Relaxed structures from a DFT study of Ta at the Σ5 (210)[001] symmetric tilt grain boundary in fcc Ir

They can include metastable forms and reference structures, such as a clean host or a free molecule. Learned potentials proposed many of the starting structures, and made any amorphous part.

A periodic cell (Ir149Ta), relaxed in r2SCAN with the first 25 atoms held:
150
Lattice="9.6125 4.2988 0 0 8.5976 0 0 0 26.6006" pbc="T T T"
Ir 0 0.479 1.174
Ir 1.923 4.778 1.174
Ir 5.767 4.778 1.174
Ir 3.845 9.077 1.174
Ir 7.69 9.077 1.174
Ir 0 3.017 1.84
Ir 3.845 3.017 1.84
Ir 1.923 7.316 1.84
Ir 5.767 7.316 1.84
Ir 7.69 11.615 1.84
Ir 0 2.996 24.702
Ir 3.845 2.996 24.702
Ir 1.923 7.295 24.702
Ir 5.767 7.295 24.702
Ir 7.69 11.594 24.702
Ir 0 0.45 25.368
Ir 1.923 4.749 25.368
Ir 5.767 4.749 25.368
Ir 3.845 9.048 25.368
Ir 7.69 9.048 25.368
Ir 1.922 2.208 26.577
Ir 0 6.507 26.577
Ir 3.845 6.507 26.577
Ir 7.69 6.507 26.577
Ir 5.767 10.806 26.577
Ir 1.923 1.299 2.747
Ir 0 5.599 2.747
Ir 3.845 5.598 2.746
Ir 7.69 5.598 2.747
Ir 5.767 9.896 2.747
Ir 1.922 3.856 3.643
Ir 5.768 3.856 3.643
Ir -0.001 8.156 3.642
Ir 3.845 8.155 3.643
Ir 7.69 8.156 3.643
Ir 0 2.155 4.45
Ir 1.922 6.454 4.45
Ir 5.767 6.454 4.45
Ir 7.69 10.753 4.45
Ir 3.845 2.155 4.45
Ir 0 4.729 5.324
Ir 3.844 4.73 5.322
Ir 7.689 4.729 5.324
Ir 1.922 9.029 5.325
Ir 5.767 9.028 5.324
Ir 1.923 3.013 6.227
Ir 5.767 3.013 6.227
Ir 0.001 7.312 6.227
Ir 3.845 7.313 6.228
Ir 7.689 7.312 6.227
Ir -0.001 1.304 7.003
Ir 1.923 5.603 7.005
Ir 5.766 5.604 7.004
Ir 3.845 9.902 7.007
Ir 7.69 9.902 7.003
Ir 0 3.886 7.908
Ir 3.845 3.886 7.908
Ir 7.69 3.886 7.908
Ir 1.922 8.185 7.911
Ir 5.768 8.185 7.911
Ir 1.92 2.162 8.782
Ir 0 6.461 8.785
Ir 3.845 6.462 8.781
Ir 7.689 6.461 8.784
Ir 5.769 10.759 8.782
Ir 1.922 4.762 9.585
Ir 5.768 4.762 9.585
Ir 9.608 4.76 9.588
Ir 3.845 9.059 9.59
Ir 7.693 9.059 9.588
Ir 3.845 3.008 10.485
Ir 1.92 7.316 10.489
Ir 5.769 7.315 10.489
Ir 9.61 7.317 10.488
Ir 7.692 11.616 10.488
Ir 1.915 1.297 11.398
Ir 0.004 5.596 11.397
Ir 3.844 5.593 11.392
Ir 7.685 5.596 11.397
Ir 5.773 9.895 11.398
Ir 1.935 3.835 12.047
Ir 5.754 3.835 12.047
Ir 0.006 8.149 12.062
Ir 3.845 8.128 12.06
Ir 7.684 8.149 12.063
Ir 3.845 2.087 13.223
Ir 1.915 6.399 13.268
Ir 5.775 6.4 13.268
Ir 9.605 6.382 13.275
Ir 7.698 10.681 13.276
Ir 1.871 3.853 14.453
Ir 5.82 3.852 14.453
Ir 7.728 8.097 14.471
Ir 3.846 8.184 14.462
Ir 9.577 12.395 14.471
Ir 1.906 1.3 15.139
Ir 3.845 5.615 15.133
Ir 5.784 9.898 15.139
Ir 7.702 5.587 15.16
Ir 9.602 9.886 15.16
Ta 3.845 2.996 15.943
Ir 1.925 7.309 16.04
Ir 5.767 7.309 16.04
Ir 0.015 3.002 16.063
Ir 7.675 11.6 16.064
Ir 0 0.448 16.94
Ir 1.939 4.744 16.939
Ir 5.753 4.744 16.939
Ir 7.691 9.046 16.941
Ir 3.846 9.057 16.938
Ir 1.929 2.148 17.757
Ir 3.845 6.418 17.756
Ir 7.706 6.466 17.765
Ir 5.761 10.746 17.756
Ir 9.597 10.765 17.765
Ir 0.006 3.873 18.627
Ir 3.845 3.866 18.62
Ir 7.686 3.873 18.628
Ir 1.926 8.168 18.622
Ir 5.765 8.168 18.622
Ir 1.923 5.582 19.528
Ir 5.767 5.581 19.528
Ir 9.6 5.578 19.543
Ir 3.845 9.89 19.528
Ir 7.703 9.877 19.543
Ir 1.924 2.994 20.31
Ir 5.768 2.994 20.311
Ir 0.002 7.295 20.317
Ir 3.846 7.292 20.305
Ir 7.69 7.295 20.317
Ir 0.001 4.71 21.212
Ir 3.845 4.716 21.24
Ir 7.69 4.71 21.211
Ir 1.923 9.009 21.211
Ir 5.767 9.009 21.211
Ir 0.001 2.133 22.093
Ir 3.845 2.138 22.086
Ir 1.921 6.434 22.087
Ir 5.769 6.434 22.087
Ir 7.691 10.73 22.093
Ir 1.917 3.834 22.897
Ir 5.773 3.834 22.897
Ir 0 8.133 22.899
Ir 3.845 8.134 22.895
Ir 7.69 8.133 22.899
Ir 1.923 1.278 23.791
Ir 0.001 5.576 23.793
Ir 3.845 5.575 23.788
Ir 7.688 5.576 23.793
Ir 5.767 9.875 23.79

A periodic cell (Ir149Ta), relaxed in r2SCAN with the first 25 atoms held:
150
Lattice="9.6125 4.2988 0 0 8.5976 0 0 0 26.6006" pbc="T T T"
Ir 0 0.479 1.174
Ir 1.923 4.778 1.174
Ir 5.767 4.778 1.174
Ir 3.845 9.077 1.174
Ir 7.69 9.077 1.174
Ir 0 3.017 1.84
Ir 3.845 3.017 1.84
Ir 1.923 7.316 1.84
Ir 5.767 7.316 1.84
Ir 7.69 11.615 1.84
Ir 0 2.996 24.702
Ir 3.845 2.996 24.702
Ir 1.923 7.295 24.702
Ir 5.767 7.295 24.702
Ir 7.69 11.594 24.702
Ir 0 0.45 25.368
Ir 1.923 4.749 25.368
Ir 5.767 4.749 25.368
Ir 3.845 9.048 25.368
Ir 7.69 9.048 25.368
Ir 1.922 2.208 26.577
Ir 0 6.507 26.577
Ir 3.845 6.507 26.577
Ir 7.69 6.507 26.577
Ir 5.767 10.806 26.577
Ir 1.922 1.301 2.748
Ir 0.001 5.599 2.746
Ir 7.688 5.599 2.746
Ir 5.767 9.898 2.749
Ir 3.844 5.598 2.751
Ir 1.917 3.858 3.642
Ir 5.773 3.858 3.642
Ir 0 8.157 3.641
Ir 3.845 8.158 3.645
Ir 7.689 8.157 3.641
Ir 0 2.155 4.447
Ir 7.69 10.753 4.447
Ir 3.845 2.161 4.455
Ir 1.921 6.457 4.453
Ir 5.769 6.457 4.453
Ir 0 4.732 5.328
Ir 3.845 4.738 5.3
Ir 7.689 4.731 5.329
Ir 1.922 9.031 5.329
Ir 5.767 9.031 5.329
Ir 1.923 3.015 6.229
Ir 5.767 3.015 6.229
Ir 0 7.316 6.223
Ir 3.845 7.314 6.234
Ir 7.689 7.316 6.222
Ir 1.922 5.602 7.011
Ir 5.767 5.601 7.011
Ir 9.599 5.599 6.996
Ir 3.845 9.91 7.011
Ir 7.703 9.897 6.996
Ir 0.005 3.891 7.913
Ir 3.844 3.884 7.921
Ir 7.684 3.891 7.913
Ir 1.926 8.186 7.919
Ir 5.764 8.186 7.919
Ir 1.928 2.167 8.783
Ir 3.844 6.437 8.784
Ir 7.704 6.484 8.775
Ir 5.76 10.765 8.784
Ir 9.597 10.783 8.775
Ir 0 0.466 9.597
Ir 1.937 4.761 9.599
Ir 5.752 4.761 9.599
Ir 3.845 9.074 9.6
Ir 7.689 9.064 9.597
Ir 0.014 3.016 10.476
Ir 1.923 7.324 10.5
Ir 5.765 7.323 10.5
Ir 7.674 11.614 10.475
Ta 3.844 3.013 10.597
Ir 1.905 1.313 11.402
Ir 3.843 5.628 11.408
Ir 7.7 5.6 11.38
Ir 5.783 9.911 11.402
Ir 9.6 9.899 11.38
Ir 1.868 3.869 12.087
Ir 5.821 3.868 12.086
Ir 7.727 8.112 12.068
Ir 3.845 8.201 12.077
Ir 9.574 12.411 12.068
Ir 3.845 2.086 13.318
Ir 1.914 6.401 13.275
Ir 5.775 6.401 13.274
Ir 9.605 6.383 13.265
Ir 7.697 10.682 13.267
Ir 1.936 3.817 14.492
Ir 5.755 3.818 14.492
Ir 0.006 8.132 14.477
Ir 3.846 8.111 14.479
Ir 7.685 8.132 14.477
Ir 1.916 1.283 15.143
Ir 0.005 5.582 15.144
Ir 3.845 5.579 15.149
Ir 7.686 5.582 15.144
Ir 5.774 9.881 15.143
Ir 3.845 2.993 16.055
Ir 1.921 7.3 16.05
Ir 5.77 7.3 16.05
Ir 9.61 7.302 16.052
Ir 7.693 11.601 16.052
Ir 3.845 9.04 16.948
Ir 1.922 4.744 16.952
Ir 5.768 4.743 16.952
Ir 9.609 4.741 16.95
Ir 7.694 9.04 16.95
Ir 1.92 2.142 17.758
Ir 0 6.441 17.755
Ir 3.845 6.443 17.759
Ir 7.689 6.441 17.756
Ir 5.769 10.74 17.758
Ir 0 3.867 18.632
Ir 3.845 3.867 18.633
Ir 7.69 3.868 18.632
Ir 1.922 8.166 18.63
Ir 5.769 8.166 18.63
Ir 1.923 5.582 19.534
Ir 5.766 5.582 19.534
Ir 9.611 5.582 19.536
Ir 3.845 9.881 19.532
Ir 7.69 9.881 19.535
Ir 1.923 2.991 20.312
Ir 5.768 2.991 20.312
Ir 0.001 7.29 20.312
Ir 3.846 7.291 20.311
Ir 7.69 7.29 20.312
Ir 0 4.706 21.216
Ir 3.845 4.708 21.218
Ir 7.689 4.707 21.216
Ir 1.922 9.006 21.216
Ir 5.767 9.006 21.216
Ir 0 2.132 22.091
Ir 3.845 2.132 22.09
Ir 1.923 6.431 22.09
Ir 5.768 6.431 22.09
Ir 7.691 10.73 22.09
Ir 1.922 3.832 22.897
Ir 5.768 3.831 22.897
Ir 0 8.131 22.897
Ir 3.845 8.131 22.896
Ir 7.69 8.132 22.897
Ir 1.922 1.275 23.792
Ir 0 5.575 23.792
Ir 3.845 5.574 23.793
Ir 7.69 5.575 23.792
Ir 5.767 9.873 23.792

A periodic cell (Ir149Ta), relaxed in r2SCAN with the first 25 atoms held:
150
Lattice="9.6125 4.2988 0 0 8.5976 0 0 0 26.6006" pbc="T T T"
Ir 0 0.479 1.174
Ir 1.923 4.778 1.174
Ir 5.767 4.778 1.174
Ir 3.845 9.077 1.174
Ir 7.69 9.077 1.174
Ir 0 3.017 1.84
Ir 3.845 3.017 1.84
Ir 1.923 7.316 1.84
Ir 5.767 7.316 1.84
Ir 7.69 11.615 1.84
Ir 0 2.996 24.702
Ir 3.845 2.996 24.702
Ir 1.923 7.295 24.702
Ir 5.767 7.295 24.702
Ir 7.69 11.594 24.702
Ir 0 0.45 25.368
Ir 1.923 4.749 25.368
Ir 5.767 4.749 25.368
Ir 3.845 9.048 25.368
Ir 7.69 9.048 25.368
Ir 1.922 2.208 26.577
Ir 0 6.507 26.577
Ir 3.845 6.507 26.577
Ir 7.69 6.507 26.577
Ir 5.767 10.806 26.577
Ir 1.922 1.302 2.747
Ir 0 5.6 2.748
Ir 3.845 5.6 2.748
Ir 7.69 5.601 2.748
Ir 5.767 9.899 2.747
Ir 1.922 3.86 3.647
Ir 5.767 3.861 3.644
Ir 0 8.159 3.644
Ir 3.845 8.16 3.644
Ir 7.69 8.16 3.644
Ir -0.001 2.16 4.451
Ir 3.845 2.16 4.451
Ir 1.922 6.46 4.451
Ir 5.767 6.46 4.451
Ir 7.69 10.758 4.451
Ir 3.845 4.736 5.327
Ir 7.689 4.737 5.324
Ir 1.922 9.036 5.325
Ir 5.766 9.036 5.324
Ir 9.611 9.034 5.327
Ir 1.922 3.022 6.231
Ir 5.768 3.023 6.229
Ir -0.001 7.321 6.229
Ir 3.845 7.321 6.228
Ir 7.689 7.322 6.229
Ir 0 1.315 7.007
Ir 1.922 5.613 7.005
Ir 5.768 5.614 7.005
Ir 3.844 9.912 7.008
Ir 7.688 9.913 7.005
Ir 0 3.898 7.913
Ir 3.844 3.898 7.912
Ir 7.691 3.898 7.911
Ir 1.922 8.197 7.913
Ir 5.766 8.197 7.911
Ir 1.922 2.177 8.795
Ir 0 6.475 8.785
Ir 3.843 6.476 8.785
Ir 7.691 6.473 8.785
Ir 5.765 10.772 8.785
Ir 0.003 0.477 9.592
Ir 1.922 4.774 9.59
Ir 5.763 4.773 9.585
Ir 3.84 9.075 9.592
Ir 7.692 9.072 9.585
Ir 3.846 3.032 10.497
Ir 1.922 7.335 10.492
Ir 5.764 7.326 10.487
Ir 9.61 7.331 10.497
Ir 7.692 11.625 10.487
Ir 1.921 1.323 11.447
Ir 3.846 5.611 11.4
Ir 7.695 5.609 11.387
Ir 5.76 9.908 11.387
Ir 9.609 9.91 11.4
Ir 1.921 3.88 12.072
Ir 5.781 3.866 12.06
Ir 3.848 8.155 12.062
Ir 7.675 8.165 12.06
Ir 9.608 12.455 12.063
Ir 5.792 6.363 13.241
Ir 1.922 6.466 13.246
Ir 7.664 10.662 13.242
Ir 3.894 2.101 13.291
Ir 9.562 6.4 13.292
Ir 5.778 3.811 14.477
Ir 1.923 3.859 14.469
Ir 3.886 8.097 14.472
Ir 7.679 8.11 14.477
Ir 9.571 12.395 14.472
Ta 1.922 1.263 15.011
Ir 3.859 5.575 15.143
Ir 7.682 5.572 15.142
Ir 5.775 9.871 15.142
Ir 9.599 9.873 15.143
Ir 0.014 2.972 16.026
Ir 3.831 2.972 16.027
Ir 1.922 7.285 16.041
Ir 5.777 7.298 16.076
Ir 7.679 11.597 16.076
Ir 0.006 0.428 16.941
Ir 1.923 4.701 16.946
Ir 5.78 4.749 16.947
Ir 3.838 9.025 16.941
Ir 7.677 9.048 16.947
Ir 1.922 2.122 17.72
Ir 0.003 6.427 17.75
Ir 3.841 6.426 17.75
Ir 7.699 6.428 17.759
Ir 5.757 10.727 17.759
Ir 0.002 3.85 18.622
Ir 3.843 3.849 18.622
Ir 7.676 3.852 18.647
Ir 1.922 8.156 18.621
Ir 5.782 8.15 18.647
Ir 0.007 1.276 19.52
Ir 1.922 5.57 19.532
Ir 5.764 5.575 19.535
Ir 3.836 9.874 19.52
Ir 7.692 9.874 19.535
Ir 1.923 2.991 20.339
Ir 5.764 2.982 20.307
Ir 0.003 7.284 20.308
Ir 3.843 7.284 20.307
Ir 7.695 7.281 20.307
Ir 3.846 4.704 21.216
Ir 7.692 4.702 21.217
Ir 1.922 9.004 21.211
Ir 5.765 9 21.217
Ir 9.61 9.002 21.217
Ir 3.848 2.129 22.088
Ir 1.923 6.428 22.089
Ir 5.769 6.428 22.09
Ir 9.61 6.428 22.088
Ir 7.688 10.727 22.091
Ir 1.923 3.829 22.898
Ir 5.767 3.829 22.897
Ir 0 8.13 22.895
Ir 3.845 8.13 22.895
Ir 7.69 8.128 22.896
Ir 1.922 1.272 23.793
Ir -0.001 5.574 23.793
Ir 3.845 5.574 23.792
Ir 7.689 5.574 23.793
Ir 5.768 9.872 23.793

A periodic cell (Ir149Ta), relaxed in r2SCAN with the first 25 atoms held:
150
Lattice="9.6125 4.2988 0 0 8.5976 0 0 0 26.6006" pbc="T T T"
Ir 0 0.479 1.174
Ir 1.923 4.778 1.174
Ir 5.767 4.778 1.174
Ir 3.845 9.077 1.174
Ir 7.69 9.077 1.174
Ir 0 3.017 1.84
Ir 3.845 3.017 1.84
Ir 1.923 7.316 1.84
Ir 5.767 7.316 1.84
Ir 7.69 11.615 1.84
Ir 0 2.996 24.702
Ir 3.845 2.996 24.702
Ir 1.923 7.295 24.702
Ir 5.767 7.295 24.702
Ir 7.69 11.594 24.702
Ir 0 0.45 25.368
Ir 1.923 4.749 25.368
Ir 5.767 4.749 25.368
Ir 3.845 9.048 25.368
Ir 7.69 9.048 25.368
Ir 1.922 2.208 26.577
Ir 0 6.507 26.577
Ir 3.845 6.507 26.577
Ir 7.69 6.507 26.577
Ir 5.767 10.806 26.577
Ir 1.922 1.296 2.746
Ir -0.001 5.598 2.746
Ir 3.846 5.598 2.747
Ir 7.689 5.597 2.745
Ir 5.768 9.896 2.746
Ir 1.922 3.854 3.642
Ir 5.767 3.854 3.643
Ir -0.001 8.155 3.644
Ir 3.845 8.155 3.644
Ir 7.69 8.153 3.643
Ir 3.847 2.153 4.452
Ir 1.922 6.452 4.452
Ir 5.769 6.452 4.45
Ir 9.609 6.452 4.452
Ir 7.688 10.751 4.45
Ir 3.846 4.727 5.323
Ir 7.691 4.725 5.322
Ir 1.922 9.027 5.329
Ir 5.765 9.023 5.323
Ir 9.61 9.026 5.323
Ir 1.922 3.014 6.2
Ir 5.763 3.005 6.231
Ir 0.002 7.307 6.231
Ir 3.842 7.307 6.232
Ir 7.694 7.304 6.231
Ir 0.007 1.298 7.019
Ir 1.922 5.593 7.007
Ir 5.765 5.597 7.004
Ir 3.836 9.896 7.018
Ir 7.691 9.896 7.004
Ir 0.002 3.87 7.918
Ir 3.843 3.87 7.918
Ir 7.676 3.872 7.894
Ir 1.922 8.175 7.92
Ir 5.781 8.17 7.894
Ir 1.921 2.142 8.82
Ir 0.003 6.447 8.79
Ir 3.84 6.447 8.79
Ir 7.699 6.449 8.781
Ir 5.757 10.748 8.781
Ir 0.007 0.448 9.597
Ir 1.922 4.721 9.592
Ir 5.779 4.769 9.591
Ir 3.837 9.046 9.597
Ir 7.676 9.067 9.59
Ir 0.013 2.989 10.513
Ir 3.831 2.989 10.514
Ir 1.922 7.301 10.498
Ir 5.777 7.315 10.463
Ir 7.679 11.614 10.462
Ir 3.858 5.59 11.398
Ir 7.68 5.587 11.398
Ir 5.775 9.886 11.398
Ir 9.598 9.889 11.398
Ta 1.921 1.278 11.526
Ir 5.778 3.828 12.062
Ir 1.922 3.878 12.07
Ir 3.886 8.116 12.067
Ir 7.678 8.127 12.062
Ir 9.57 12.414 12.068
Ir 3.894 2.102 13.252
Ir 5.791 6.361 13.303
Ir 9.562 6.4 13.251
Ir 1.922 6.463 13.294
Ir 7.666 10.661 13.303
Ir 5.782 3.849 14.48
Ir 1.923 3.859 14.467
Ir 3.85 8.137 14.477
Ir 7.676 8.148 14.479
Ir 9.608 12.436 14.477
Ir 1.923 1.307 15.093
Ir 3.847 5.596 15.141
Ir 9.611 9.895 15.14
Ir 7.696 5.595 15.154
Ir 5.762 9.893 15.153
Ir 3.847 3.015 16.043
Ir 1.922 7.318 16.048
Ir 9.61 7.314 16.042
Ir 5.765 7.309 16.053
Ir 7.693 11.608 16.053
Ir 0.003 0.457 16.947
Ir 1.922 4.753 16.947
Ir 3.841 9.055 16.947
Ir 5.764 4.753 16.954
Ir 7.693 9.052 16.954
Ir 1.922 2.156 17.745
Ir 0.001 6.455 17.755
Ir 3.843 6.455 17.755
Ir 7.692 6.453 17.756
Ir 5.765 10.752 17.756
Ir 0.001 3.878 18.628
Ir 3.845 3.878 18.628
Ir 7.691 3.878 18.63
Ir 1.923 8.177 18.628
Ir 5.767 8.177 18.63
Ir 0 1.293 19.531
Ir 1.922 5.591 19.533
Ir 5.768 5.592 19.534
Ir 3.843 9.89 19.531
Ir 7.688 9.891 19.534
Ir 1.923 2.999 20.309
Ir 5.768 3 20.31
Ir 0.001 7.298 20.311
Ir 3.846 7.298 20.311
Ir 7.69 7.299 20.31
Ir -0.001 4.713 21.213
Ir 3.845 4.713 21.214
Ir 7.689 4.714 21.216
Ir 1.922 9.013 21.215
Ir 5.767 9.012 21.216
Ir -0.001 2.137 22.089
Ir 3.845 2.136 22.089
Ir 1.922 6.436 22.089
Ir 5.767 6.436 22.09
Ir 7.69 10.735 22.09
Ir 1.922 3.835 22.892
Ir 5.768 3.836 22.896
Ir 0 8.135 22.895
Ir 3.845 8.135 22.895
Ir 7.69 8.135 22.896
Ir 1.922 1.278 23.792
Ir 0 5.576 23.791
Ir 3.845 5.577 23.791
Ir 7.69 5.577 23.791
Ir 5.767 9.876 23.791

A periodic cell (Ir149Ta), relaxed in r2SCAN with the first 25 atoms held:
150
Lattice="9.6125 4.2988 0 0 8.5976 0 0 0 26.6006" pbc="T T T"
Ir 0 0.479 1.174
Ir 1.923 4.778 1.174
Ir 5.767 4.778 1.174
Ir 3.845 9.077 1.174
Ir 7.69 9.077 1.174
Ir 0 3.017 1.84
Ir 3.845 3.017 1.84
Ir 1.923 7.316 1.84
Ir 5.767 7.316 1.84
Ir 7.69 11.615 1.84
Ir 0 2.996 24.702
Ir 3.845 2.996 24.702
Ir 1.923 7.295 24.702
Ir 5.767 7.295 24.702
Ir 7.69 11.594 24.702
Ir 0 0.45 25.368
Ir 1.923 4.749 25.368
Ir 5.767 4.749 25.368
Ir 3.845 9.048 25.368
Ir 7.69 9.048 25.368
Ir 1.922 2.208 26.577
Ir 0 6.507 26.577
Ir 3.845 6.507 26.577
Ir 7.69 6.507 26.577
Ir 5.767 10.806 26.577
Ir 1.921 1.3 2.746
Ir 0 5.598 2.746
Ir 7.689 5.598 2.746
Ir 5.769 9.897 2.745
Ir 3.845 5.596 2.753
Ir 1.921 3.857 3.642
Ir 5.768 3.857 3.642
Ir -0.001 8.157 3.641
Ir 3.845 8.156 3.643
Ir 7.69 8.157 3.641
Ir 3.845 2.154 4.446
Ir 1.921 6.456 4.449
Ir 5.768 6.456 4.449
Ir 9.611 6.454 4.448
Ir 7.691 10.753 4.449
Ir -0.001 4.731 5.323
Ir 3.844 4.73 5.323
Ir 7.689 4.731 5.323
Ir 1.921 9.03 5.324
Ir 5.767 9.03 5.324
Ir 1.919 3.015 6.226
Ir 5.771 3.015 6.226
Ir 3.845 7.316 6.227
Ir 7.691 7.313 6.223
Ir 9.611 11.613 6.223
Ir 0.001 1.305 7.003
Ir 1.921 5.606 7.002
Ir 5.767 5.606 7.002
Ir 3.845 9.908 7.007
Ir 7.688 9.902 7.003
Ir 0.005 3.884 7.911
Ir 3.845 3.897 7.888
Ir 7.685 3.884 7.911
Ir 1.923 8.186 7.912
Ir 5.766 8.186 7.912
Ir 1.925 2.163 8.782
Ir 0.002 6.462 8.774
Ir 3.845 6.461 8.786
Ir 7.687 6.462 8.774
Ir 5.764 10.761 8.782
Ir 1.925 4.758 9.591
Ir 5.764 4.758 9.591
Ir 9.594 4.752 9.574
Ir 3.844 9.067 9.595
Ir 7.707 9.051 9.574
Ir 0.002 3.011 10.485
Ir 3.844 3.012 10.532
Ir 1.922 7.314 10.492
Ir 5.767 7.315 10.492
Ir 7.687 11.608 10.485
Ir 1.933 1.29 11.396
Ir 3.844 5.565 11.389
Ir 7.712 5.611 11.384
Ir 5.755 9.887 11.397
Ir 9.589 9.91 11.384
Ir 1.904 3.853 12.061
Ir 5.784 3.852 12.061
Ir 3.845 8.139 12.061
Ir 7.691 8.145 12.064
Ir 9.611 12.444 12.064
Ir 0.015 2.098 13.27
Ta 3.844 2.093 13.271
Ir 1.92 6.391 13.272
Ir 5.769 6.39 13.271
Ir 7.675 10.696 13.271
Ir 1.907 3.839 14.478
Ir 5.785 3.839 14.478
Ir 0 8.13 14.475
Ir 3.846 8.125 14.476
Ir 7.692 8.13 14.475
Ir 1.934 1.278 15.143
Ir 5.757 9.875 15.143
Ir 3.846 5.553 15.153
Ir 7.714 5.599 15.157
Ir 9.59 9.898 15.157
Ir 3.845 2.999 16.01
Ir 1.923 7.301 16.047
Ir 5.768 7.302 16.047
Ir 0.004 2.998 16.055
Ir 7.687 11.595 16.055
Ir 1.926 4.742 16.947
Ir 5.765 4.742 16.947
Ir 3.845 9.05 16.943
Ir 9.595 4.736 16.964
Ir 7.708 9.034 16.964
Ir 1.926 2.146 17.758
Ir 0.003 6.444 17.765
Ir 3.845 6.443 17.755
Ir 7.688 6.444 17.765
Ir 5.765 10.744 17.758
Ir 0.005 3.867 18.63
Ir 7.686 3.867 18.63
Ir 1.924 8.169 18.629
Ir 5.767 8.169 18.629
Ir 3.846 3.88 18.653
Ir 0.001 1.285 19.535
Ir 1.921 5.587 19.537
Ir 5.768 5.587 19.537
Ir 3.845 9.889 19.531
Ir 7.689 9.883 19.536
Ir 1.919 2.994 20.313
Ir 5.772 2.994 20.313
Ir 0 7.293 20.316
Ir 3.846 7.295 20.311
Ir 7.692 7.293 20.316
Ir 0 4.71 21.217
Ir 3.844 4.709 21.217
Ir 7.689 4.71 21.217
Ir 1.922 9.009 21.216
Ir 5.768 9.009 21.216
Ir 3.845 2.132 22.094
Ir 1.922 6.434 22.092
Ir 5.768 6.434 22.092
Ir 9.611 6.432 22.092
Ir 7.691 10.731 22.092
Ir 1.921 3.833 22.897
Ir 5.769 3.833 22.897
Ir -0.001 8.133 22.898
Ir 3.845 8.133 22.896
Ir 7.691 8.133 22.898
Ir 1.921 1.277 23.793
Ir 0 5.575 23.793
Ir 3.845 5.573 23.786
Ir 7.689 5.575 23.793
Ir 5.769 9.874 23.793

A periodic cell (Ir149Ta), relaxed in r2SCAN with the first 25 atoms held:
150
Lattice="9.6125 4.2988 0 0 8.5976 0 0 0 26.6006" pbc="T T T"
Ir 0 0.479 1.174
Ir 1.923 4.778 1.174
Ir 5.767 4.778 1.174
Ir 3.845 9.077 1.174
Ir 7.69 9.077 1.174
Ir 0 3.017 1.84
Ir 3.845 3.017 1.84
Ir 1.923 7.316 1.84
Ir 5.767 7.316 1.84
Ir 7.69 11.615 1.84
Ir 0 2.996 24.702
Ir 3.845 2.996 24.702
Ir 1.923 7.295 24.702
Ir 5.767 7.295 24.702
Ir 7.69 11.594 24.702
Ir 0 0.45 25.368
Ir 1.923 4.749 25.368
Ir 5.767 4.749 25.368
Ir 3.845 9.048 25.368
Ir 7.69 9.048 25.368
Ir 1.922 2.208 26.577
Ir 0 6.507 26.577
Ir 3.845 6.507 26.577
Ir 7.69 6.507 26.577
Ir 5.767 10.806 26.577
Ir 1.922 1.302 2.748
Ir 0 5.6 2.749
Ir 3.844 5.6 2.749
Ir 7.69 5.602 2.745
Ir 5.767 9.9 2.745
Ir 1.922 3.858 3.639
Ir 5.769 3.861 3.641
Ir 0.001 8.16 3.642
Ir 3.844 8.16 3.642
Ir 7.688 8.16 3.641
Ir 5.766 6.459 4.448
Ir 7.691 10.758 4.448
Ir 0 2.162 4.452
Ir 3.844 2.162 4.452
Ir 1.922 6.458 4.454
Ir 3.851 4.737 5.326
Ir 7.691 4.737 5.322
Ir 1.922 9.036 5.326
Ir 5.766 9.035 5.322
Ir 9.606 9.035 5.327
Ir 1.923 3.026 6.234
Ir 5.765 3.02 6.22
Ir 0 7.321 6.227
Ir 3.845 7.321 6.228
Ir 7.692 7.319 6.22
Ir 0.004 1.318 7.009
Ir 1.922 5.619 6.992
Ir 5.767 5.611 7.009
Ir 3.841 9.915 7.009
Ir 7.69 9.91 7.009
Ir 0.002 3.893 7.916
Ir 3.843 3.892 7.916
Ir 7.692 3.899 7.903
Ir 1.923 8.194 7.917
Ir 5.766 8.197 7.903
Ir 1.922 2.18 8.801
Ir 3.853 6.469 8.786
Ir 7.666 6.462 8.754
Ir 5.791 10.761 8.754
Ir 9.604 10.767 8.786
Ir 1.922 4.773 9.595
Ir 5.76 4.768 9.596
Ir 9.61 4.776 9.59
Ir 3.847 9.075 9.591
Ir 7.697 9.067 9.596
Ir 0.008 3.023 10.538
Ir 3.837 3.023 10.538
Ir 1.923 7.293 10.487
Ir 5.79 7.364 10.467
Ir 7.668 11.663 10.467
Ir 1.922 1.293 11.391
Ir 3.867 5.616 11.405
Ir 7.679 5.614 11.396
Ir 5.777 9.912 11.395
Ir 9.589 9.915 11.405
Ta 1.923 3.913 12.094
Ir 5.767 3.859 12.072
Ir 3.854 8.158 12.061
Ir 7.69 8.159 12.072
Ir 9.604 12.457 12.06
Ir 3.862 2.072 13.258
Ir 1.923 6.419 13.277
Ir 5.772 6.387 13.291
Ir 9.597 6.372 13.258
Ir 7.685 10.687 13.291
Ir 1.922 3.774 14.517
Ir 5.777 3.818 14.478
Ir 3.858 8.109 14.476
Ir 7.683 8.117 14.478
Ir 9.602 12.408 14.476
Ir 1.923 1.265 15.143
Ir 0.004 5.569 15.14
Ir 3.842 5.569 15.139
Ir 7.686 5.575 15.151
Ir 5.773 9.873 15.151
Ir 1.923 7.284 16.041
Ir 3.866 2.987 16.055
Ir 5.769 7.293 16.058
Ir 9.593 7.287 16.056
Ir 7.689 11.592 16.058
Ir 0.003 0.435 16.945
Ir 5.767 4.734 16.949
Ir 3.844 9.033 16.946
Ir 7.692 9.033 16.949
Ir 1.923 4.748 16.971
Ir 1.923 2.139 17.754
Ir -0.001 6.436 17.753
Ir 3.847 6.436 17.753
Ir 7.688 6.432 17.764
Ir 5.77 10.731 17.764
Ir 3.848 3.861 18.631
Ir 7.691 3.861 18.633
Ir 1.923 8.162 18.63
Ir 5.768 8.16 18.633
Ir 9.611 8.159 18.631
Ir 0 1.278 19.532
Ir 1.923 5.577 19.53
Ir 5.766 5.578 19.535
Ir 3.844 9.876 19.532
Ir 7.69 9.877 19.534
Ir 1.923 2.987 20.312
Ir 5.769 2.986 20.315
Ir 0.002 7.286 20.311
Ir 3.845 7.286 20.311
Ir 7.69 7.285 20.315
Ir 0 4.703 21.217
Ir 3.844 4.703 21.217
Ir 7.69 4.703 21.216
Ir 1.922 9.002 21.215
Ir 5.767 9.002 21.216
Ir 0 2.129 22.09
Ir 3.846 2.129 22.09
Ir 1.923 6.427 22.087
Ir 5.767 6.428 22.09
Ir 7.691 10.727 22.09
Ir 1.922 3.828 22.897
Ir 5.767 3.83 22.897
Ir 0.001 8.128 22.896
Ir 3.845 8.128 22.896
Ir 7.69 8.129 22.897
Ir 1.922 1.272 23.791
Ir 0 5.573 23.792
Ir 3.845 5.574 23.792
Ir 7.69 5.574 23.792
Ir 5.767 9.872 23.792
